Relaxed structures from a DFT study of these cases:
- interstitial F in AuAl2 (Fm-3m)
- a neutral Al vacancy in AuAl2 (Fm-3m)
- F trapped at a vacancy of Al in AuAl2 (Fm-3m)
- a neutral Au vacancy in AuAl2 (Fm-3m)
- F trapped at a vacancy of Au in AuAl2 (Fm-3m)
- F migration by the interstitial mechanism in AuAl2 (Fm-3m)

They can include metastable forms, forms that only their symmetry keeps from distorting, and reference structures, such as a clean host or a free molecule. Many lattices were held, and may come from another functional. Learned potentials proposed many of the starting structures, and made any amorphous part.

A supercell (64 Al, 32 Au and 1 F atoms), relaxed in r2SCAN:
97
Lattice="0 -12.0103 0 -12.0103 0 0 0 0 -12.0103" pbc="T T T"
Al -1.555 -10.564 -10.498
Al -7.423 -10.467 -10.512
Al -4.493 -10.51 -10.476
Al -4.478 -7.511 -10.503
Al -1.507 -7.511 -10.518
Al -10.466 -7.425 -10.512
Al -10.508 -4.495 -10.476
Al -7.51 -4.479 -10.503
Al -4.501 -4.503 -10.491
Al -1.503 -4.522 -10.507
Al -10.563 -1.557 -10.497
Al -7.51 -1.508 -10.518
Al -4.521 -1.504 -10.507
Al -7.388 -7.39 -10.371
Al -1.621 -1.623 -10.352
Al -10.206 -10.209 -10.322
Au -12.008 -9.023 -9.062
Au -9.021 0 -9.061
Au -5.974 -9.002 -8.966
Au -9.001 -5.976 -8.966
Au -2.993 -6.011 -9.008
Au -6.009 -2.994 -9.008
Au -0.01 -3.038 -8.955
Au -3.036 -0.012 -8.956
Al -10.52 -10.522 -7.487
Al -7.514 -10.512 -7.516
Al -4.5 -10.506 -7.473
Al -1.495 -10.503 -7.517
Al -10.51 -7.516 -7.517
Al -7.506 -7.507 -7.479
Al -4.479 -7.498 -7.492
Al -1.484 -7.526 -7.527
Al -10.504 -4.502 -7.473
Al -7.496 -4.481 -7.492
Al -4.51 -4.512 -7.518
Al -1.515 -4.533 -7.486
Al -10.502 -1.496 -7.516
Al -7.524 -1.486 -7.527
Al -4.531 -1.517 -7.486
Al -1.515 -1.517 -7.465
Au -6.03 -12.009 -6.006
Au -9.019 -9.021 -6.006
Au -2.971 -9.008 -6.006
Au -12.007 -6.033 -6.006
Au -5.998 -6 -6.006
Au -9.006 -2.973 -6.006
Au -3.025 -3.026 -6.006
Au -0.002 -0.002 -6.006
Al -10.52 -10.522 -4.526
Al -7.514 -10.512 -4.497
Al -4.5 -10.506 -4.539
Al -1.495 -10.503 -4.495
Al -10.51 -7.516 -4.496
Al -7.506 -7.508 -4.534
Al -4.479 -7.498 -4.52
Al -1.484 -7.526 -4.485
Al -10.504 -4.502 -4.539
Al -7.496 -4.48 -4.52
Al -4.51 -4.512 -4.495
Al -1.516 -4.533 -4.527
Al -10.502 -1.496 -4.496
Al -7.524 -1.486 -4.486
Al -4.531 -1.517 -4.526
Al -1.515 -1.517 -4.548
Au -0.01 -3.039 -3.057
Au -3.037 -0.012 -3.056
Au -12.009 -9.023 -2.951
Au -5.973 -9.002 -3.047
Au -9.001 -5.976 -3.046
Au -2.993 -6.011 -3.004
Au -6.009 -2.994 -3.004
Au -9.021 0 -2.952
Al -10.205 -10.207 -1.693
Al -1.622 -1.624 -1.661
Al -7.388 -7.39 -1.641
Al -1.555 -10.564 -1.515
Al -7.423 -10.467 -1.501
Al -4.493 -10.51 -1.536
Al -4.478 -7.512 -1.51
Al -1.507 -7.511 -1.494
Al -10.466 -7.425 -1.5
Al -10.508 -4.495 -1.536
Al -7.51 -4.479 -1.51
Al -4.501 -4.503 -1.521
Al -1.503 -4.522 -1.505
Al -10.563 -1.558 -1.516
Al -7.51 -1.508 -1.494
Al -4.521 -1.504 -1.505
F -10.649 -10.667 -0.003
Au -3.01 -9.023 -0.001
Au -8.737 -8.738 -0.001
Au -5.983 -5.984 -0.001
Au 0 -5.994 -0.001
Au -9.022 -3.011 -0.001
Au -3.019 -3.021 -0.001
Au -0.335 -0.336 -0.001
Au -5.993 -0.001 -0.001

A supercell (64 Al, 32 Au and 1 F atoms), relaxed in r2SCAN:
97
Lattice="0 -12.0103 0 -12.0103 0 0 0 0 -12.0103" pbc="T T T"
Au -0.296 -0.298 -11.952
Al -4.519 -10.51 -10.477
Al -1.595 -10.538 -10.496
Al -7.467 -10.445 -10.512
Al -10.445 -7.464 -10.51
Al -4.492 -7.507 -10.508
Al -1.502 -7.502 -10.518
Al -10.509 -4.518 -10.477
Al -7.507 -4.492 -10.507
Al -4.503 -4.503 -10.501
Al -1.499 -4.532 -10.505
Al -10.535 -1.591 -10.498
Al -7.501 -1.502 -10.519
Al -4.533 -1.499 -10.504
Al -7.415 -7.413 -10.373
Al -10.82 -10.818 -10.275
Al -1.641 -1.638 -10.341
Au -9.002 -11.998 -9.056
Au -12.001 -9.001 -9.053
Au -5.975 -8.999 -8.961
Au -9 -5.973 -8.96
Au -3.002 -6.014 -9.011
Au -6.015 -3.002 -9.01
Au -0.006 -3.035 -8.965
Au -3.038 -0.006 -8.963
Al -10.495 -10.494 -7.477
Al -7.514 -10.512 -7.519
Al -4.508 -10.51 -7.474
Al -1.501 -10.504 -7.512
Al -10.513 -7.513 -7.518
Al -7.494 -7.493 -7.476
Al -4.482 -7.492 -7.489
Al -1.488 -7.518 -7.525
Al -10.511 -4.505 -7.475
Al -7.493 -4.481 -7.487
Al -4.505 -4.504 -7.52
Al -1.513 -4.531 -7.495
Al -10.505 -1.498 -7.514
Al -7.52 -1.486 -7.527
Al -4.534 -1.512 -7.494
Al -1.504 -1.503 -7.471
Au -12.008 -12.007 -6.007
Au -6.033 -12.009 -6.006
Au -9.009 -9.008 -6.007
Au -2.977 -9.006 -6.007
Au -5.989 -5.989 -6.002
Au 0 -6.029 -6.007
Au -9.008 -2.973 -6.008
Au -3.017 -3.016 -6.013
Al -10.522 -10.521 -4.537
Al -7.508 -10.511 -4.501
Al -4.501 -10.506 -4.54
Al -1.493 -10.503 -4.496
Al -10.512 -7.505 -4.503
Al -7.502 -7.501 -4.544
Al -4.475 -7.493 -4.52
Al -1.488 -7.519 -4.489
Al -10.507 -4.498 -4.541
Al -7.494 -4.472 -4.521
Al -4.502 -4.501 -4.495
Al -1.514 -4.523 -4.526
Al -10.505 -1.492 -4.495
Al -7.521 -1.486 -4.488
Al -4.525 -1.513 -4.527
Al -1.513 -1.512 -4.539
Au -9 -5.968 -3.052
Au -0.007 -3.031 -3.053
Au -3.032 -0.006 -3.055
Au -5.971 -9 -3.049
Au -0.005 -9.015 -2.961
Au -2.992 -6.004 -3.004
Au -6.004 -2.991 -3.004
Au -9.018 -0.004 -2.958
Al -10.198 -10.196 -1.738
Al -7.368 -7.366 -1.674
Al -1.593 -1.591 -1.641
Al -1.541 -10.572 -1.505
Al -7.415 -10.481 -1.517
Al -4.488 -10.506 -1.538
Al -4.474 -7.507 -1.51
Al -1.504 -7.504 -1.497
Al -10.478 -7.411 -1.519
Al -10.506 -4.487 -1.538
Al -7.507 -4.473 -1.51
Al -4.503 -4.503 -1.514
Al -1.499 -4.514 -1.508
Al -10.571 -1.539 -1.503
Al -7.504 -1.505 -1.496
Al -4.514 -1.499 -1.508
Au -8.708 -8.71 -0.062
Au -5.994 -12.003 -0.001
F -10.536 -10.48 -0.002
Au -3.011 -9.013 -0.003
Au -12.003 -5.994 -0.001
Au -5.994 -5.994 -0.001
Au -9.013 -3.012 -0.003
Au -3.012 -3.012 -0.003

A supercell (63 Al, 32 Au and 1 F atoms), relaxed in r2SCAN:
96
Lattice="0 -12.0103 0 -12.0103 0 0 0 0 -12.0103" pbc="T T T"
Au -8.987 -8.979 -12.003
Au -8.982 -3.039 -12.001
Au -3.005 -2.992 -12.007
Au -11.795 -11.979 -11.796
Al -7.494 -10.507 -10.507
Al -4.512 -10.511 -10.5
Al -1.472 -10.495 -10.468
Al -10.502 -7.485 -10.502
Al -7.486 -7.494 -10.5
Al -4.484 -7.533 -10.529
Al -1.504 -7.521 -10.517
Al -10.492 -4.54 -10.493
Al -7.488 -4.521 -10.501
Al -4.501 -4.51 -10.511
Al -1.49 -4.498 -10.525
Al -7.494 -1.499 -10.506
Al -4.486 -1.478 -10.526
Al -1.475 -1.515 -10.471
Al -10.425 -10.41 -10.425
Al -10.44 -1.595 -10.441
Au -2.996 -12.002 -9.001
Au -12.003 -8.978 -8.987
Au -6 -9.008 -9.011
Au -8.992 -6.007 -8.992
Au -2.997 -6.004 -9.036
Au -12 -3.039 -8.983
Au -5.987 -2.997 -9.026
Au -9.002 -0.002 -9.003
Al -10.507 -10.507 -7.495
Al -7.505 -10.504 -7.506
Al -4.504 -10.507 -7.517
Al -1.501 -10.483 -7.506
Al -10.499 -7.494 -7.486
Al -7.506 -7.522 -7.506
Al -4.512 -7.494 -7.526
Al -1.501 -7.484 -7.506
Al -10.501 -4.521 -7.488
Al -7.506 -4.485 -7.506
Al -4.511 -4.52 -7.525
Al -1.5 -4.535 -7.506
Al -10.505 -1.5 -7.495
Al -7.506 -1.508 -7.506
Al -4.506 -1.5 -7.518
Al -1.5 -1.516 -7.506
Au -0.005 -12.003 -6.012
Au -9.011 -9.008 -6.001
Au -3.009 -8.978 -6.026
Au -6.02 -6.006 -6.02
Au -0.004 -6.004 -5.977
Au -9.025 -2.998 -5.987
Au -3.011 -3.04 -6.03
Au -6.008 -0.002 -6.01
Al -4.587 -10.409 -4.587
Al -4.571 -1.596 -4.572
Al -10.5 -10.511 -4.513
Al -7.517 -10.507 -4.505
Al -1.529 -10.494 -4.545
Al -10.528 -7.533 -4.484
Al -7.526 -7.494 -4.513
Al -4.51 -7.485 -4.51
Al -1.497 -7.521 -4.495
Al -10.51 -4.51 -4.502
Al -7.524 -4.521 -4.511
Al -4.519 -4.54 -4.519
Al -1.512 -4.498 -4.488
Al -10.525 -1.478 -4.487
Al -7.517 -1.499 -4.507
Al -1.526 -1.515 -4.543
Au -3.218 -11.979 -3.216
Au -9 -12.003 -2.997
Au -0.014 -9.064 -2.987
Au -6.026 -8.978 -3.009
Au -9.036 -6.004 -2.998
Au -3.001 -6.011 -3.001
Au -12.007 -2.992 -3.006
Au -6.029 -3.039 -3.012
Al -10.467 -10.495 -1.473
Al -7.506 -10.483 -1.501
Al -4.544 -10.494 -1.53
Al -1.5 -10.514 -1.5
Al -10.517 -7.521 -1.504
Al -7.506 -7.484 -1.5
Al -4.495 -7.521 -1.498
Al -1.5 -7.492 -1.501
Al -10.524 -4.498 -1.49
Al -7.506 -4.535 -1.501
Al -4.487 -4.498 -1.512
Al -1.501 -4.479 -1.501
Al -10.47 -1.515 -1.476
Al -7.506 -1.516 -1.501
Al -4.542 -1.514 -1.527
F -1.501 -0.263 -1.502
Au -6.011 -12.002 -0.006
Au -2.987 -9.065 -0.015
Au -5.976 -6.004 -0.004
Au -0.001 -6.011 -0.001

A supercell (63 Al, 32 Au and 1 F atoms), relaxed in r2SCAN:
96
Lattice="0 -12.0103 0 -12.0103 0 0 0 0 -12.0103" pbc="T T T"
Au -6.008 -6.012 -12.007
F -11.976 -11.002 -11
Al -1.523 -1.572 -10.572
Al -7.489 -10.517 -10.518
Al -4.514 -10.512 -10.513
Al -10.511 -7.463 -10.485
Al -7.515 -7.513 -10.515
Al -4.493 -7.521 -10.521
Al -1.498 -7.469 -10.483
Al -10.497 -4.523 -10.509
Al -7.504 -4.49 -10.517
Al -4.526 -4.505 -10.505
Al -1.517 -4.514 -10.512
Al -10.461 -1.605 -10.482
Al -7.491 -1.498 -10.505
Al -4.502 -1.502 -10.505
Al -10.424 -10.314 -10.316
Al -1.551 -10.338 -10.339
Au -6.006 -9.02 -9.021
Au -8.99 -5.989 -9.007
Au -3.022 -5.991 -9.008
Au -6.004 -2.986 -9.006
Au -0.007 -2.992 -9.028
Au -9.06 0 -9.042
Au -2.939 0 -9.048
Au -12.007 -8.865 -8.866
Al -10.511 -10.483 -7.466
Al -7.516 -10.514 -7.515
Al -4.493 -10.52 -7.522
Al -1.497 -10.481 -7.47
Al -7.5 -7.512 -7.513
Al -4.518 -7.51 -7.511
Al -10.511 -4.486 -7.508
Al -7.502 -4.493 -7.5
Al -4.516 -4.498 -7.504
Al -1.503 -4.489 -7.503
Al -10.516 -1.504 -7.487
Al -7.523 -1.483 -7.52
Al -4.492 -1.478 -7.52
Al -1.496 -1.504 -7.494
Al -10.454 -7.429 -7.43
Al -1.555 -7.435 -7.436
Au -6.008 -12.005 -6.013
Au -8.99 -9.005 -5.991
Au -3.021 -9.007 -5.992
Au -6.01 -6.01 -6.011
Au -0.002 -5.966 -5.967
Au -9.008 -2.993 -6.001
Au -3.011 -2.998 -6.01
Au -0.003 -0.005 -6
Al -10.496 -10.507 -4.525
Al -7.504 -10.516 -4.492
Al -4.526 -10.504 -4.507
Al -1.516 -10.511 -4.515
Al -10.511 -7.506 -4.488
Al -7.503 -7.499 -4.494
Al -4.515 -7.503 -4.499
Al -1.502 -7.502 -4.49
Al -10.491 -4.495 -4.496
Al -7.51 -4.516 -4.518
Al -4.513 -4.52 -4.521
Al -1.522 -4.486 -4.487
Al -10.508 -1.505 -4.497
Al -7.502 -1.496 -4.511
Al -4.523 -1.514 -4.519
Al -1.509 -1.512 -4.472
Au -6.004 -9.005 -2.987
Au -0.007 -9.027 -2.993
Au -9.007 -6 -2.994
Au -3.011 -6.009 -2.999
Au -12 -3.017 -3.018
Au -6.014 -3.017 -3.018
Au -9.013 -0.018 -2.986
Au -3.043 -0.011 -3.038
Al -1.523 -10.571 -1.572
Al -10.46 -10.48 -1.607
Al -7.491 -10.504 -1.499
Al -4.502 -10.504 -1.503
Al -10.515 -7.486 -1.505
Al -7.522 -7.518 -1.485
Al -4.492 -7.519 -1.479
Al -1.496 -7.493 -1.506
Al -10.508 -4.496 -1.506
Al -7.502 -4.509 -1.497
Al -4.523 -4.518 -1.515
Al -1.509 -4.47 -1.514
Al -10.598 -1.454 -1.456
Al -7.487 -1.512 -1.513
Al -4.489 -1.52 -1.521
Au -1.1 -1.072 -1.072
Au -9.059 -9.039 -0.001
Au -2.939 -9.046 -0.002
Au -0.004 -5.998 -0.007
Au -9.013 -2.985 -0.02
Au -3.044 -3.037 -0.012
Au -5.998 -0.006 -0.007

A supercell (64 Al, 31 Au and 1 F atoms), relaxed in r2SCAN:
96
Lattice="0 -12.0103 0 -12.0103 0 0 0 0 -12.0103" pbc="T T T"
Al -10.593 -1.422 -10.58
Al -10.412 -10.504 -10.482
Al -7.485 -10.51 -10.494
Al -4.537 -10.486 -10.514
Al -10.498 -7.488 -10.514
Al -7.52 -7.499 -10.506
Al -1.525 -7.475 -10.514
Al -4.575 -7.437 -10.465
Al -10.502 -4.496 -10.507
Al -7.54 -4.472 -10.511
Al -4.512 -4.492 -10.506
Al -1.503 -4.528 -10.494
Al -1.509 -1.602 -10.478
Al -7.516 -1.51 -10.507
Al -4.524 -1.514 -10.514
Al -1.666 -10.346 -10.448
Au -12.003 -9.046 -9.067
Au -2.967 -0.008 -9.066
Au -6.015 -9.005 -8.991
Au -9.015 -5.998 -9.007
Au -3.006 -5.998 -8.991
Au -11.994 -2.998 -9.007
Au -6.013 -2.997 -9.007
Au -9.015 -0.019 -9.008
Al -10.505 -10.503 -7.495
Al -7.518 -10.513 -7.501
Al -4.492 -10.522 -7.52
Al -1.495 -10.517 -7.499
Al -10.526 -7.516 -7.523
Al -7.517 -7.498 -7.505
Al -4.5 -7.512 -7.497
Al -1.489 -7.519 -7.52
Al -10.507 -4.509 -7.5
Al -7.499 -4.513 -7.505
Al -4.513 -4.495 -7.504
Al -1.5 -4.494 -7.5
Al -10.494 -1.518 -7.493
Al -7.503 -1.504 -7.5
Al -4.495 -1.485 -7.522
Al -1.509 -1.506 -7.495
Au -6.003 -12.006 -6.007
Au -9.019 -9 -6.007
Au -2.99 -9.021 -6.008
Au -6.002 -6.009 -6.007
Au -0.005 -6.008 -6.007
Au -8.998 -3.014 -6.007
Au -3.011 -2.992 -6.006
Au -12.006 -0.006 -6.007
Al -10.506 -10.502 -4.519
Al -7.518 -10.514 -4.513
Al -4.493 -10.521 -4.496
Al -1.496 -10.516 -4.516
Al -10.526 -7.516 -4.492
Al -7.517 -7.498 -4.51
Al -4.499 -7.512 -4.518
Al -1.492 -7.518 -4.496
Al -10.508 -4.508 -4.513
Al -7.499 -4.513 -4.509
Al -4.513 -4.494 -4.51
Al -1.497 -4.492 -4.511
Al -10.493 -1.517 -4.52
Al -7.504 -1.503 -4.513
Al -4.496 -1.485 -4.491
Al -1.508 -1.506 -4.518
Au -12.005 -9.042 -2.951
Au -6.014 -9.005 -3.024
Au -9.015 -5.999 -3.007
Au -3.007 -5.996 -3.024
Au -11.99 -2.994 -3.003
Au -6.014 -2.996 -3.007
Au -9.016 -0.019 -3.005
Au -2.968 -0.007 -2.95
Al -1.667 -10.343 -1.568
Al -10.411 -10.496 -1.541
Al -7.484 -10.509 -1.52
Al -4.538 -10.486 -1.5
Al -10.498 -7.488 -1.5
Al -7.519 -7.5 -1.508
Al -1.526 -7.473 -1.501
Al -4.575 -7.436 -1.549
Al -10.501 -4.497 -1.507
Al -7.539 -4.472 -1.503
Al -4.513 -4.492 -1.508
Al -1.502 -4.527 -1.52
Al -1.514 -1.601 -1.538
Al -7.516 -1.51 -1.507
Al -4.524 -1.513 -1.5
Al -10.599 -1.407 -1.418
F -0.985 -11.036 -0.003
Au -9.004 -9.022 -0.002
Au -3.132 -8.879 -0.002
Au -12.003 -6.004 -0.002
Au -6.048 -5.963 -0.002
Au -9.052 -2.961 -0.003
Au -2.99 -3.008 -0.002
Au -6.008 -0.009 -0.002
